Relaxed structures from a DFT study of Sn at the coincidence interface of Mo(110) with β-Si3N4(0001)

They can include metastable forms and reference structures, such as a clean host or a free molecule. Learned potentials proposed many of the starting structures, and made any amorphous part.

A slab (Mo90N64Si48Sn), relaxed in r2SCAN with the first 43 atoms held:
203
Lattice="0 7.7175 0 -13.6428 0 0 0 0 36.51" pbc="T T F"
N -2.222 1.028 15.489
N -11.529 1.501 15.456
N -6.637 1.457 15.515
Si -1.19 2.458 15.539
N -9.056 4.964 15.523
N -4.761 5.199 15.489
N -13.46 5.405 15.544
Si -8.401 1.648 15.637
Si -4.013 3.615 15.604
N -2.261 3.849 15.639
Si -1.586 5.47 15.646
Si -10.848 7.625 15.613
Si -7.99 6.339 15.655
N -9.079 0.025 15.752
Si -12.052 2.371 16.849
Si -2.784 0.249 16.934
Si -5.623 1.343 16.92
N -0.108 2.521 16.851
Si -5.175 6.053 16.932
N -4.514 7.683 16.855
N -8.998 2.539 17.006
N -4.45 2.666 16.996
N -11.335 4.028 17.02
Si -9.538 4.213 17.011
Si -12.49 5.491 16.966
N -6.906 6.341 17.044
N -11.491 6.929 17.059
N -2.11 6.243 17.164
Mo -10.009 7.399 18.808
Mo -0.08 2.378 18.908
Mo -10.734 2.497 18.911
Mo -8.019 2.453 18.875
Mo -2.741 2.455 18.899
Mo -0.84 5.131 18.929
Mo -3.559 5.167 18.913
Mo -12.633 7.645 18.93
Mo -7.268 7.608 18.887
Mo -5.392 2.706 18.978
Mo -6.336 5.132 18.998
Mo -1.684 7.586 19.049
Mo -4.545 7.692 19.109
Mo -11.815 4.852 19.179
Mo -9.018 5.067 19.243
Sn -13.427 0.672 5.576
N -9.243 0.049 6.71
N -2.447 4.284 6.665
N -5.044 5.366 6.809
Si -11.13 7.524 6.777
N -1.848 7.689 6.755
N -11.81 1.374 6.929
N -6.758 1.488 6.907
N -9.181 4.944 6.928
Si -4.097 4.099 7.051
Si -1.689 6.026 7.095
Si -8.399 6.328 7.148
Si -8.349 1.45 7.153
N -0.202 5.124 7.309
Si -1.177 3.75 7.688
N -4.617 0.094 8.2
Si -5.68 1.498 8.185
N -4.492 2.877 8.216
Si -5.409 6.202 8.203
Si -2.849 0.096 8.265
Si -12.122 2.298 8.283
N -11.458 3.91 8.287
Si -9.685 4.099 8.274
N -9.027 2.448 8.374
N -0.269 2.496 8.369
Si -12.485 5.311 8.408
N -7.165 6.425 8.364
N -11.464 6.709 8.365
N -2.377 6.215 8.669
N -2.184 3.81 9.543
N -2.301 0.978 9.732
N -6.617 1.546 9.747
Si -4.098 3.712 9.71
N -4.915 5.271 9.721
N -9.147 0.038 9.78
N -11.672 1.448 9.766
Si -8.4 1.654 9.816
Si -1.218 2.304 9.81
N -9.148 4.896 9.796
Si -8.116 6.323 9.833
Si -10.921 7.573 9.774
N -13.444 5.372 9.907
Si -1.554 5.48 9.925
N -4.597 0.006 11.178
Si -2.846 0.165 11.2
Si -5.621 1.448 11.165
Si -12.112 2.29 11.205
N -0.249 2.384 11.232
N -4.503 2.845 11.167
Si -9.645 4.084 11.237
Si -5.335 6.115 11.183
N -7.092 6.314 11.25
N -8.886 2.49 11.262
N -11.41 3.902 11.251
Si -12.428 5.336 11.295
N -2.093 6.288 11.341
N -11.375 6.743 11.265
N -2.301 1.014 12.635
N -11.6 1.456 12.644
N -6.594 1.493 12.635
Si -4.039 3.675 12.65
N -2.272 3.854 12.645
N -4.83 5.251 12.628
N -9.085 0.041 12.734
Si -8.364 1.65 12.7
Si -1.241 2.424 12.662
N -9.113 4.92 12.681
N -13.43 5.354 12.73
Si -8.055 6.33 12.716
Si -10.843 7.582 12.697
Si -1.554 5.463 12.758
Si -2.814 0.185 14.084
Si -5.611 1.431 14.078
Si -12.099 2.327 14.054
N -0.227 2.447 14.07
N -8.859 2.488 14.149
N -4.518 2.814 14.099
Si -9.604 4.09 14.128
Si -12.417 5.359 14.14
Si -5.291 6.098 14.085
N -7.045 6.315 14.149
N -4.571 7.715 14.102
N -11.381 3.935 14.154
N -2.088 6.298 14.182
N -11.354 6.762 14.162
Mo -11.742 1.157 21.085
Mo -9.006 1.201 21.11
Mo -1.76 3.776 21.105
Mo -13.569 6.317 21.148
Mo -6.295 1.241 21.183
Mo -3.563 1.245 21.162
Mo -0.848 1.193 21.208
Mo -12.67 3.71 21.193
Mo -7.191 3.77 21.232
Mo -4.475 3.813 21.184
Mo -10.842 6.347 21.191
Mo -2.663 6.338 21.179
Mo -8.095 6.413 21.231
Mo -5.405 6.36 21.187
Mo -9.904 3.725 21.252
Mo -13.575 2.464 23.394
Mo -10.841 2.468 23.404
Mo -8.108 2.479 23.422
Mo -5.374 2.492 23.408
Mo -2.658 2.498 23.402
Mo -11.761 5.054 23.41
Mo -9.031 5.063 23.431
Mo -6.301 5.058 23.419
Mo -3.566 5.066 23.401
Mo -0.837 5.05 23.394
Mo -12.657 7.618 23.407
Mo -9.945 7.636 23.399
Mo -7.207 7.642 23.4
Mo -4.474 7.639 23.413
Mo -1.749 7.632 23.392
Mo -11.757 1.195 25.629
Mo -9.026 1.199 25.642
Mo -6.296 1.205 25.641
Mo -3.564 1.202 25.63
Mo -0.839 1.2 25.624
Mo -12.663 3.768 25.632
Mo -9.937 3.769 25.634
Mo -7.204 3.774 25.643
Mo -4.475 3.776 25.641
Mo -1.747 3.771 25.627
Mo -13.576 6.343 25.63
Mo -10.846 6.345 25.643
Mo -8.118 6.349 25.645
Mo -2.656 6.345 25.633
Mo -5.385 6.353 25.639
Mo -13.574 2.484 27.871
Mo -10.847 2.488 27.879
Mo -8.12 2.487 27.88
Mo -5.384 2.485 27.879
Mo -2.656 2.484 27.873
Mo -11.757 5.057 27.874
Mo -9.026 5.062 27.883
Mo -6.297 5.058 27.88
Mo -3.568 5.057 27.875
Mo -0.84 5.058 27.875
Mo -12.667 7.632 27.875
Mo -9.94 7.631 27.878
Mo -7.207 7.633 27.881
Mo -4.478 7.629 27.877
Mo -1.751 7.63 27.874
Mo -11.76 1.2 30.003
Mo -9.029 1.202 30.006
Mo -6.297 1.198 30.003
Mo -3.565 1.201 30.005
Mo -0.841 1.201 30.003
Mo -12.664 3.773 30.005
Mo -9.941 3.771 30.005
Mo -7.206 3.773 30.004
Mo -4.474 3.773 30.003
Mo -1.746 3.773 29.999
Mo -13.576 6.344 30.002
Mo -10.847 6.347 30.007
Mo -8.12 6.343 30.005
Mo -5.387 6.345 30.004
Mo -2.658 6.347 30.001

A slab (Mo90N64Si48Sn), relaxed in r2SCAN with the first 43 atoms held:
203
Lattice="0 7.7175 0 -13.6428 0 0 0 0 36.51" pbc="T T F"
N -2.222 1.028 15.489
N -11.529 1.501 15.456
N -6.637 1.457 15.515
Si -1.19 2.458 15.539
N -9.056 4.964 15.523
N -4.761 5.199 15.489
N -13.46 5.405 15.544
Si -8.401 1.648 15.637
Si -4.013 3.615 15.604
N -2.261 3.849 15.639
Si -1.586 5.47 15.646
Si -10.848 7.625 15.613
Si -7.99 6.339 15.655
N -9.079 0.025 15.752
Si -12.052 2.371 16.849
Si -2.784 0.249 16.934
Si -5.623 1.343 16.92
N -0.108 2.521 16.851
Si -5.175 6.053 16.932
N -4.514 7.683 16.855
N -8.998 2.539 17.006
N -4.45 2.666 16.996
N -11.335 4.028 17.02
Si -9.538 4.213 17.011
Si -12.49 5.491 16.966
N -6.906 6.341 17.044
N -11.491 6.929 17.059
N -2.11 6.243 17.164
Mo -10.009 7.399 18.808
Mo -0.08 2.378 18.908
Mo -10.734 2.497 18.911
Mo -8.019 2.453 18.875
Mo -2.741 2.455 18.899
Mo -0.84 5.131 18.929
Mo -3.559 5.167 18.913
Mo -12.633 7.645 18.93
Mo -7.268 7.608 18.887
Mo -5.392 2.706 18.978
Mo -6.336 5.132 18.998
Mo -1.684 7.586 19.049
Mo -4.545 7.692 19.109
Mo -11.815 4.852 19.179
Mo -9.018 5.067 19.243
Sn -6.237 5.26 5.201
N -2.402 3.799 6.494
N -9.061 0.031 6.712
N -1.869 0.247 6.813
N -11.563 1.387 6.908
N -6.632 1.54 6.893
N -9.078 4.931 6.915
N -4.926 5.183 6.914
Si -8.028 6.214 6.862
Si -8.223 1.475 7.144
Si -3.908 3.875 7.12
N -0.079 5.221 7.132
Si -10.717 0.043 7.161
Si -1.302 6.469 7.196
Si -0.976 3.727 7.266
N -4.591 0.03 8.21
Si -5.635 1.459 8.238
Si -12.075 2.266 8.232
N -11.393 3.886 8.245
Si -9.609 4.101 8.241
Si -2.844 0.134 8.275
N -0.213 2.621 8.307
N -4.462 2.812 8.343
Si -5.347 6.147 8.306
N -8.931 2.443 8.371
Si -12.409 5.273 8.382
N -7.072 6.369 8.384
N -11.364 6.684 8.359
N -2.233 6.22 8.59
N -2.278 1.006 9.723
Si -1.232 2.397 9.743
N -2.261 3.825 9.74
N -9.123 0.029 9.773
N -11.675 1.423 9.758
N -6.595 1.498 9.769
Si -8.368 1.641 9.825
Si -4.049 3.676 9.81
N -9.123 4.887 9.782
N -4.832 5.258 9.768
N -13.413 5.355 9.844
Si -8.074 6.301 9.79
Si -10.885 7.567 9.834
Si -1.551 5.43 9.912
N -4.567 0.001 11.186
Si -2.808 0.182 11.191
Si -5.612 1.426 11.2
Si -12.122 2.285 11.189
N -0.249 2.415 11.191
N -4.532 2.827 11.237
N -11.396 3.889 11.228
Si -9.627 4.077 11.222
Si -5.312 6.115 11.209
N -7.075 6.303 11.246
N -8.87 2.48 11.26
Si -12.425 5.311 11.273
N -2.056 6.303 11.313
N -11.371 6.724 11.273
N -2.284 1.022 12.634
N -11.608 1.448 12.634
Si -1.232 2.439 12.641
N -4.816 5.253 12.649
N -9.088 0.032 12.73
N -6.6 1.466 12.653
Si -8.365 1.64 12.705
Si -4.035 3.67 12.685
N -2.273 3.861 12.681
N -9.108 4.913 12.672
N -13.426 5.344 12.709
Si -1.555 5.468 12.746
Si -8.046 6.322 12.705
Si -10.844 7.577 12.707
Si -12.101 2.324 14.049
N -4.564 -0.001 14.106
Si -2.805 0.19 14.079
Si -5.61 1.424 14.088
N -0.224 2.45 14.062
N -8.861 2.484 14.149
N -4.522 2.808 14.119
N -11.38 3.933 14.145
Si -9.603 4.09 14.123
Si -12.421 5.352 14.132
Si -5.289 6.102 14.093
N -7.045 6.314 14.149
N -2.078 6.305 14.176
N -11.358 6.758 14.164
Mo -11.741 1.157 21.085
Mo -9.004 1.202 21.11
Mo -1.758 3.776 21.105
Mo -13.568 6.318 21.148
Mo -6.294 1.241 21.183
Mo -3.562 1.245 21.162
Mo -0.847 1.193 21.208
Mo -12.668 3.71 21.193
Mo -7.189 3.77 21.232
Mo -4.474 3.813 21.184
Mo -10.84 6.347 21.191
Mo -2.661 6.338 21.179
Mo -8.093 6.414 21.231
Mo -5.403 6.361 21.187
Mo -9.902 3.725 21.252
Mo -13.572 2.465 23.394
Mo -10.839 2.469 23.404
Mo -8.106 2.48 23.422
Mo -5.372 2.493 23.407
Mo -2.655 2.498 23.402
Mo -11.758 5.055 23.41
Mo -9.028 5.064 23.431
Mo -6.298 5.059 23.419
Mo -3.564 5.067 23.401
Mo -0.835 5.051 23.394
Mo -12.654 7.619 23.407
Mo -9.942 7.637 23.399
Mo -7.204 7.643 23.4
Mo -4.472 7.64 23.413
Mo -1.747 7.632 23.392
Mo -11.753 1.196 25.629
Mo -9.022 1.2 25.642
Mo -6.292 1.206 25.641
Mo -3.561 1.203 25.629
Mo -0.835 1.201 25.624
Mo -12.66 3.769 25.632
Mo -9.933 3.77 25.634
Mo -7.201 3.775 25.643
Mo -4.472 3.777 25.641
Mo -1.743 3.772 25.627
Mo -13.572 6.344 25.63
Mo -10.842 6.346 25.643
Mo -2.652 6.346 25.633
Mo -8.114 6.35 25.645
Mo -5.382 6.354 25.639
Mo -13.57 2.485 27.871
Mo -10.843 2.489 27.879
Mo -8.115 2.488 27.879
Mo -5.38 2.486 27.879
Mo -2.652 2.485 27.873
Mo -11.753 5.058 27.874
Mo -9.022 5.063 27.883
Mo -6.292 5.059 27.88
Mo -3.563 5.058 27.875
Mo -0.835 5.059 27.875
Mo -12.662 7.633 27.875
Mo -9.936 7.632 27.878
Mo -7.203 7.634 27.881
Mo -4.474 7.63 27.877
Mo -1.747 7.631 27.874
Mo -11.755 1.201 30.003
Mo -9.025 1.203 30.006
Mo -6.292 1.199 30.003
Mo -3.561 1.202 30.005
Mo -0.836 1.202 30.004
Mo -12.66 3.774 30.005
Mo -9.936 3.772 30.005
Mo -7.201 3.774 30.004
Mo -4.469 3.774 30.003
Mo -1.741 3.774 29.999
Mo -13.571 6.345 30.002
Mo -10.843 6.348 30.007
Mo -8.116 6.344 30.005
Mo -5.382 6.346 30.004
Mo -2.654 6.348 30.001

A slab (Mo90N64Si48Sn), relaxed in r2SCAN with the first 43 atoms held:
203
Lattice="0 7.7175 0 -13.6428 0 0 0 0 36.51" pbc="T T F"
N -2.222 1.028 15.489
N -11.529 1.501 15.456
N -6.637 1.457 15.515
Si -1.19 2.458 15.539
N -9.056 4.964 15.523
N -4.761 5.199 15.489
N -13.46 5.405 15.544
Si -8.401 1.648 15.637
Si -4.013 3.615 15.604
N -2.261 3.849 15.639
Si -1.586 5.47 15.646
Si -10.848 7.625 15.613
Si -7.99 6.339 15.655
N -9.079 0.025 15.752
Si -12.052 2.371 16.849
Si -2.784 0.249 16.934
Si -5.623 1.343 16.92
N -0.108 2.521 16.851
Si -5.175 6.053 16.932
N -4.514 7.683 16.855
N -8.998 2.539 17.006
N -4.45 2.666 16.996
N -11.335 4.028 17.02
Si -9.538 4.213 17.011
Si -12.49 5.491 16.966
N -6.906 6.341 17.044
N -11.491 6.929 17.059
N -2.11 6.243 17.164
Mo -10.009 7.399 18.808
Mo -0.08 2.378 18.908
Mo -10.734 2.497 18.911
Mo -8.019 2.453 18.875
Mo -2.741 2.455 18.899
Mo -0.84 5.131 18.929
Mo -3.559 5.167 18.913
Mo -12.633 7.645 18.93
Mo -7.268 7.608 18.887
Mo -5.392 2.706 18.978
Mo -6.336 5.132 18.998
Mo -1.684 7.586 19.049
Mo -4.545 7.692 19.109
Mo -11.815 4.852 19.179
Mo -9.018 5.067 19.243
Sn -5.807 7.015 5.472
N -2.413 3.845 6.502
N -9.091 0.021 6.71
N -1.881 0.226 6.794
Si -7.982 6.199 6.837
N -6.617 1.337 6.875
N -11.581 1.384 6.902
N -9.054 4.946 6.901
N -4.876 5.33 6.912
Si -8.238 1.431 7.135
Si -3.94 3.987 7.092
N -0.071 5.217 7.129
Si -10.737 0.039 7.158
Si -1.312 6.446 7.18
Si -0.984 3.733 7.26
N -4.582 0.041 8.213
Si -12.076 2.271 8.225
N -11.377 3.885 8.235
Si -9.586 4.117 8.216
Si -2.824 0.13 8.271
Si -5.612 1.468 8.255
N -8.869 2.455 8.347
N -0.216 2.627 8.303
N -4.511 2.876 8.302
Si -12.403 5.267 8.38
Si -5.34 6.129 8.355
N -7.063 6.339 8.412
N -11.371 6.686 8.363
N -2.212 6.229 8.599
N -2.282 1.014 9.718
Si -1.231 2.402 9.739
N -2.263 3.826 9.736
N -9.118 0.033 9.772
N -11.668 1.429 9.753
N -6.584 1.505 9.762
Si -8.359 1.641 9.819
Si -4.049 3.681 9.8
N -9.124 4.886 9.78
N -13.408 5.344 9.845
N -4.819 5.262 9.802
Si -8.075 6.296 9.796
Si -10.883 7.569 9.831
Si -1.542 5.428 9.915
N -4.566 0.004 11.186
Si -2.804 0.183 11.189
Si -5.607 1.43 11.202
Si -12.12 2.286 11.186
N -0.248 2.415 11.188
N -4.528 2.828 11.229
N -11.393 3.888 11.229
Si -9.627 4.077 11.217
Si -5.314 6.118 11.229
N -8.865 2.48 11.252
Si -12.421 5.31 11.273
N -7.076 6.306 11.257
N -2.05 6.307 11.314
N -11.369 6.726 11.272
N -2.284 1.024 12.633
N -11.608 1.449 12.633
N -6.599 1.469 12.65
Si -1.23 2.44 12.639
N -9.089 0.033 12.731
Si -8.365 1.64 12.702
Si -4.032 3.671 12.683
N -2.271 3.862 12.679
N -9.108 4.912 12.671
N -13.424 5.345 12.709
N -4.815 5.252 12.659
Si -1.552 5.47 12.747
Si -8.049 6.322 12.71
Si -10.845 7.578 12.707
Si -12.1 2.324 14.048
N -4.565 0 14.105
Si -2.804 0.191 14.078
Si -5.61 1.425 14.087
N -0.224 2.449 14.061
N -8.86 2.484 14.147
N -4.521 2.808 14.117
N -11.38 3.932 14.146
Si -9.603 4.09 14.122
Si -12.42 5.352 14.133
Si -5.289 6.103 14.098
N -7.046 6.315 14.152
N -2.077 6.306 14.176
N -11.358 6.759 14.164
Mo -11.741 1.157 21.086
Mo -9.005 1.202 21.11
Mo -1.759 3.776 21.105
Mo -13.568 6.318 21.148
Mo -6.294 1.241 21.184
Mo -3.562 1.245 21.162
Mo -0.847 1.193 21.208
Mo -12.669 3.71 21.193
Mo -7.19 3.77 21.232
Mo -4.475 3.813 21.184
Mo -10.841 6.347 21.191
Mo -2.662 6.338 21.179
Mo -8.094 6.413 21.231
Mo -5.404 6.361 21.187
Mo -9.903 3.725 21.252
Mo -13.573 2.465 23.394
Mo -10.84 2.468 23.404
Mo -8.107 2.48 23.422
Mo -5.373 2.493 23.408
Mo -2.656 2.498 23.402
Mo -11.759 5.055 23.41
Mo -9.029 5.064 23.431
Mo -6.299 5.059 23.419
Mo -3.565 5.067 23.401
Mo -0.836 5.051 23.394
Mo -12.655 7.618 23.407
Mo -9.943 7.636 23.399
Mo -7.205 7.642 23.4
Mo -4.473 7.64 23.414
Mo -1.748 7.632 23.392
Mo -11.754 1.196 25.629
Mo -9.023 1.2 25.643
Mo -6.294 1.205 25.641
Mo -3.562 1.203 25.63
Mo -0.836 1.201 25.625
Mo -12.661 3.769 25.632
Mo -9.935 3.77 25.635
Mo -7.202 3.775 25.644
Mo -4.473 3.777 25.641
Mo -1.745 3.772 25.627
Mo -13.574 6.344 25.63
Mo -10.843 6.346 25.643
Mo -2.653 6.346 25.633
Mo -8.116 6.35 25.646
Mo -5.383 6.354 25.639
Mo -13.572 2.485 27.871
Mo -10.844 2.489 27.88
Mo -8.117 2.487 27.88
Mo -5.382 2.486 27.879
Mo -2.654 2.485 27.873
Mo -11.754 5.058 27.874
Mo -9.023 5.063 27.883
Mo -6.294 5.059 27.881
Mo -3.565 5.058 27.875
Mo -0.837 5.058 27.875
Mo -12.664 7.632 27.875
Mo -9.937 7.632 27.878
Mo -7.204 7.634 27.881
Mo -4.475 7.63 27.878
Mo -1.748 7.631 27.875
Mo -11.757 1.201 30.004
Mo -9.026 1.203 30.006
Mo -6.294 1.199 30.004
Mo -3.562 1.202 30.006
Mo -0.838 1.202 30.004
Mo -12.661 3.774 30.005
Mo -9.937 3.772 30.005
Mo -7.203 3.774 30.005
Mo -4.471 3.774 30.003
Mo -1.743 3.774 30
Mo -13.573 6.345 30.003
Mo -10.844 6.348 30.007
Mo -8.117 6.344 30.005
Mo -5.384 6.346 30.004
Mo -2.655 6.348 30.002
